Relaxed surfaces of Ba2TiSi2O8 (P4bm)

Miller indices refer to the conventional cell with roughly a = 8.5 Å, c = 5.2 Å. A slab's termination, or an adsorbate's site, needn't be the most stable one. Unless it was free, the lattice is the bulk crystal's, which may come from another functional.

A (110) slab (16 Ba, 64 O, 16 Si and 8 Ti atoms), relaxed in r2SCAN with the first 28 atoms held:
104
Lattice="10.4288 0 0 0 12.094 0 0 0 27.894" pbc="T T F"
O 1.858 0.787 13.013
O 7.072 0.787 13.013
O 1.858 5.26 13.013
O 7.072 5.26 13.013
O 4.134 9.07 13.239
O 9.348 9.07 13.239
Si 2.542 9.07 13.26
Si 7.757 9.07 13.26
Ba 0.023 3.023 13.803
Ba 5.238 3.023 13.803
O 1.858 7.767 13.947
O 7.072 7.767 13.947
O 1.858 10.374 13.947
O 7.072 10.374 13.947
Ti 2.42 0 14.734
O 4.108 0 14.734
Ti 7.634 0 14.734
O 9.322 0 14.734
Ti 2.42 6.047 14.734
O 4.108 6.047 14.734
Ti 7.634 6.047 14.734
O 9.322 6.047 14.734
O 1.858 1.72 15.52
O 7.072 1.72 15.52
O 1.858 4.327 15.52
O 7.072 4.327 15.52
Ba 0.023 9.07 15.664
Ba 5.238 9.07 15.664
O 2.135 0.257 7.654
O 7.349 5.79 7.654
O 6.678 0.059 7.794
O 1.463 5.988 7.794
O 9.642 0.298 8.525
O 4.428 5.749 8.525
Ba 4.388 0.645 8.726
Ba 9.603 5.402 8.726
Ti 6.202 6.134 8.848
Ti 0.987 12.007 8.848
Ti 2.707 6.294 8.906
Ti 7.921 11.847 8.906
O 2.734 8.059 9.474
O 7.948 10.082 9.474
O 6.34 7.88 9.558
O 1.126 10.261 9.558
O 8.946 7.649 10.101
Si 7.688 8.625 10.118
Si 2.473 9.516 10.118
O 3.732 10.492 10.101
O 7.264 0.654 10.447
O 1.622 0.808 10.382
O 6.836 5.239 10.382
O 2.05 5.393 10.447
O 4.021 1.324 11.472
O 9.236 4.722 11.472
Si 2.443 1.469 11.625
Si 7.658 4.578 11.625
Si 7.817 1.496 11.738
O 1.964 3.038 11.729
O 7.179 3.008 11.729
Si 2.602 4.551 11.738
O 7.194 9.022 11.699
O 1.98 9.118 11.699
O 9.385 1.482 11.941
O 4.17 4.565 11.941
Ba 0.035 6.943 12.029
Ba 5.16 6.911 12.011
Ba 5.25 11.198 12.029
Ba 10.374 11.23 12.011
Si 2.551 3.028 16.192
O 4.138 3.017 16.232
Si 7.765 3.019 16.192
O 9.352 3.03 16.232
O 1.879 6.767 16.45
O 7.087 6.752 16.482
O 1.872 11.389 16.482
O 7.093 11.374 16.45
Ba 5.256 0.87 17.549
Ba 0.042 5.177 17.549
O 1.951 9.04 17.512
O 7.166 9.1 17.512
O 7.184 2.96 17.787
O 1.97 3.087 17.787
Si 2.482 7.486 17.793
Si 7.685 7.538 17.787
O 9.295 7.541 17.808
Si 2.471 10.603 17.787
O 4.081 10.6 17.808
Si 7.696 10.655 17.793
Ba 0.051 0.938 17.945
Ba 5.265 5.109 17.945
O 4.084 7.499 17.871
O 9.299 10.642 17.871
O 1.67 6.96 19.069
O 6.898 7.112 19.108
O 1.683 11.029 19.108
O 6.884 11.181 19.069
Si 2.633 2.592 19.216
O 4.168 2.804 19.247
O 9.382 3.243 19.247
Si 7.847 3.455 19.216
Ba 0.114 9.031 19.586
Ba 5.329 9.11 19.586
O 1.594 1.85 20.063
O 6.808 4.197 20.063

A (110) slab (16 Ba, 64 O, 16 Si and 8 Ti atoms), relaxed in r2SCAN with the first 36 atoms held:
104
Lattice="10.4288 0 0 5.2144 12.094 0 0 0 27.894" pbc="T T F"
O 3.357 0.787 12.227
O 8.571 0.787 12.227
O 3.357 5.26 12.227
O 8.571 5.26 12.227
O 6.295 9.07 12.452
Si 7.886 9.07 12.473
O 11.509 9.07 12.452
Si 13.101 9.07 12.473
Ba 5.191 3.023 13.017
Ba 10.406 3.023 13.017
O 3.357 7.767 13.16
O 8.571 7.767 13.16
O 8.571 10.374 13.16
O 13.786 10.374 13.16
O 1.107 0 13.947
Ti 2.795 0 13.947
O 6.321 0 13.947
Ti 8.009 0 13.947
Ti 2.795 6.047 13.947
O 6.321 6.047 13.947
Ti 8.009 6.047 13.947
O 11.536 6.047 13.947
O 3.357 1.72 14.734
O 8.571 1.72 14.734
O 3.357 4.327 14.734
O 8.571 4.327 14.734
Ba 5.191 9.07 14.877
Ba 10.406 9.07 14.877
Si 2.672 3.023 15.421
O 6.295 3.023 15.442
Si 7.886 3.023 15.421
O 11.509 3.023 15.442
O 3.357 6.834 15.667
O 8.571 6.834 15.667
O 8.571 11.307 15.667
O 13.786 11.307 15.667
O 8.294 0.585 6.926
O 0.683 0.141 7.752
Ti 14.39 11.858 8.05
O 8.414 10.068 8.263
O 13.841 10.136 8.481
Ti 7.362 11.573 8.539
Ba 5.357 3.19 8.981
Ba 10.445 3.15 8.983
O 7.012 7.776 9.14
O 13.065 7.538 9.249
Si 12.928 9.115 9.408
Si 7.647 9.156 9.437
O 3.15 0.729 9.543
O 3.721 4.942 9.545
O 11.403 9.575 9.534
O 8.862 0.786 9.647
O 8.935 5.113 9.562
O 6.543 10.421 9.677
Ba 4.977 7.039 10.55
Ba 10.596 7.087 10.541
O 6.415 1.47 10.708
O 6.456 4.594 10.708
O 11.678 4.565 10.719
Si 2.846 4.556 10.826
Si 8.058 4.636 10.816
Si 2.655 1.479 10.949
Si 8.004 1.467 10.86
O 8.578 3.008 10.931
O 8.498 9.153 10.877
O 13.698 9.325 10.944
O 1.07 1.575 10.956
O 3.373 2.946 10.963
Ba 10.502 11.152 11.18
Ba 5.191 11.256 11.561
Ba 10.459 5.04 16.609
Ba 5.283 5.083 16.631
Si 13.08 7.575 16.91
O 8.521 9.042 16.888
O 13.776 9.038 16.874
O 3.222 3.179 16.992
O 8.44 3.278 16.975
Si 7.953 7.509 16.994
O 11.499 7.582 16.956
Si 8.011 10.655 17.035
Si 13.239 10.639 17.062
O 6.403 10.67 17.093
O 6.363 7.526 17.15
O 11.646 10.626 17.198
Ba 10.128 1.056 17.29
Ba 5.207 1.101 17.634
O 11.334 3.151 18.316
O 8.755 6.881 18.286
O 6.158 3.615 18.406
O 3.205 6.974 18.401
O 8.807 11.032 18.37
O 14.118 11.01 18.351
Si 2.462 2.913 18.482
Si 7.664 3.099 18.51
O 7.813 1.537 18.728
Ba 10.386 9.216 18.87
Ba 5.382 9.325 18.851
O 3.132 1.667 19.127
O 2.972 4.342 19.333
O 8.552 4.148 19.446
Ti 12.901 5.929 19.702
Ti 9.172 5.822 19.803
O 11.183 6.131 19.814
O 8.55 6.628 21.105

A (110) slab (24 Ba, 96 O, 24 Si and 12 Ti atoms), relaxed in r2SCAN with the first 72 atoms held:
156
Lattice="10.4288 0 0 5.2144 12.094 0 0 0 33.9409" pbc="T T F"
Ba 5.191 3.023 13.017
Ba 10.406 3.023 13.017
O 3.357 7.767 13.16
O 8.571 7.767 13.16
O 8.571 10.374 13.16
O 13.786 10.374 13.16
O 1.107 0 13.947
Ti 2.795 0 13.947
O 6.321 0 13.947
Ti 8.009 0 13.947
Ti 2.795 6.047 13.947
O 6.321 6.047 13.947
Ti 8.009 6.047 13.947
O 11.536 6.047 13.947
O 3.357 1.72 14.734
O 8.571 1.72 14.734
O 3.357 4.327 14.734
O 8.571 4.327 14.734
Ba 5.191 9.07 14.877
Ba 10.406 9.07 14.877
Si 2.672 3.023 15.421
O 6.295 3.023 15.442
Si 7.886 3.023 15.421
O 11.509 3.023 15.442
O 3.357 6.834 15.667
O 8.571 6.834 15.667
O 8.571 11.307 15.667
O 13.786 11.307 15.667
Ba 5.191 0.93 16.97
Ba 10.406 0.93 16.97
O 3.276 3.023 16.97
O 8.49 3.023 16.97
Ba 5.191 5.117 16.97
Ba 10.406 5.117 16.97
O 6.295 7.542 16.97
Si 7.886 7.521 16.97
O 11.509 7.542 16.97
Si 13.101 7.521 16.97
O 8.49 9.07 16.97
O 13.705 9.07 16.97
O 6.295 10.599 16.97
Si 7.886 10.62 16.97
O 11.509 10.599 16.97
Si 13.101 10.62 16.97
O 3.357 6.834 18.274
O 8.571 6.834 18.274
O 8.571 11.307 18.274
O 13.786 11.307 18.274
Si 2.672 3.023 18.52
O 6.295 3.023 18.499
Si 7.886 3.023 18.52
O 11.509 3.023 18.499
Ba 5.191 9.07 19.064
Ba 10.406 9.07 19.064
O 3.357 1.72 19.207
O 8.571 1.72 19.207
O 3.357 4.327 19.207
O 8.571 4.327 19.207
O 1.107 0 19.994
Ti 2.795 0 19.994
O 6.321 0 19.994
Ti 8.009 0 19.994
Ti 2.795 6.047 19.994
O 6.321 6.047 19.994
Ti 8.009 6.047 19.994
O 11.536 6.047 19.994
O 3.357 7.767 20.781
O 8.571 7.767 20.781
O 8.571 10.374 20.781
O 13.786 10.374 20.781
Ba 5.191 3.023 20.924
Ba 10.406 3.023 20.924
O 8.24 0.636 6.97
O 0.621 0.097 7.754
Ti 14.333 11.848 8.056
O 8.359 10.026 8.22
O 13.778 10.114 8.432
Ti 7.316 11.53 8.519
Ba 5.398 3.215 8.949
Ba 10.419 3.141 8.953
O 6.986 7.743 9.164
O 13.072 7.511 9.272
Si 7.633 9.124 9.426
Si 12.906 9.087 9.389
O 3.108 0.688 9.504
O 3.727 4.899 9.509
O 11.377 9.525 9.541
O 8.93 5.117 9.561
O 8.825 0.725 9.686
O 6.539 10.392 9.7
Ba 4.972 7.007 10.602
Ba 10.614 7.038 10.609
O 6.37 1.479 10.676
O 11.683 4.515 10.673
O 6.465 4.598 10.745
Si 7.955 1.472 10.849
Si 2.851 4.503 10.787
Si 8.07 4.637 10.825
O 8.537 9.134 10.84
Si 2.626 1.443 10.908
O 1.041 1.568 10.929
O 3.38 2.889 10.935
O 8.566 2.996 10.892
O 13.69 9.35 10.917
Ba 10.51 11.128 11.172
Ba 5.174 11.27 11.563
O 3.284 0.698 12.182
O 3.359 5.197 12.181
O 8.633 5.236 12.231
O 8.455 0.837 12.257
Si 7.922 9.049 12.42
O 6.329 9.06 12.416
Si 13.113 9.068 12.436
O 11.522 9.04 12.503
O 6.292 9.061 21.383
O 11.497 9.051 21.41
Si 7.883 9.053 21.468
Si 13.084 9.071 21.477
O 8.505 0.684 21.747
O 8.628 5.277 21.742
O 3.252 0.663 21.831
O 3.292 5.261 21.785
Ba 5.249 11.047 22.659
Ba 10.479 11.092 22.683
O 3.293 2.953 22.904
O 8.487 2.952 22.858
Si 7.908 1.43 23.045
O 0.994 1.526 23.045
Si 2.577 1.505 23.02
O 6.368 4.574 23.037
Si 7.98 4.567 23.042
O 8.396 9.22 23.041
O 13.611 9.335 23.028
O 6.317 1.458 23.197
Si 2.772 4.553 23.159
O 11.608 4.541 23.329
Ba 4.874 7.051 23.27
Ba 10.37 7.086 23.63
O 6.076 9.132 24.33
O 8.692 0.831 24.358
O 3.683 4.901 24.435
O 8.688 4.894 24.441
O 11.316 9.582 24.437
O 3.108 0.954 24.541
Si 7.635 8.927 24.523
Si 12.832 9.096 24.551
O 13.007 7.532 24.73
Ba 5.415 3.282 24.904
Ba 10.315 3.127 24.953
O 8.326 7.688 25.159
O 8.106 10.369 25.374
O 13.69 10.153 25.507
Ti 7.606 11.946 25.798
O 0.671 0.033 25.889
Ti 14.305 11.831 25.86
O 8.469 0.528 27.171
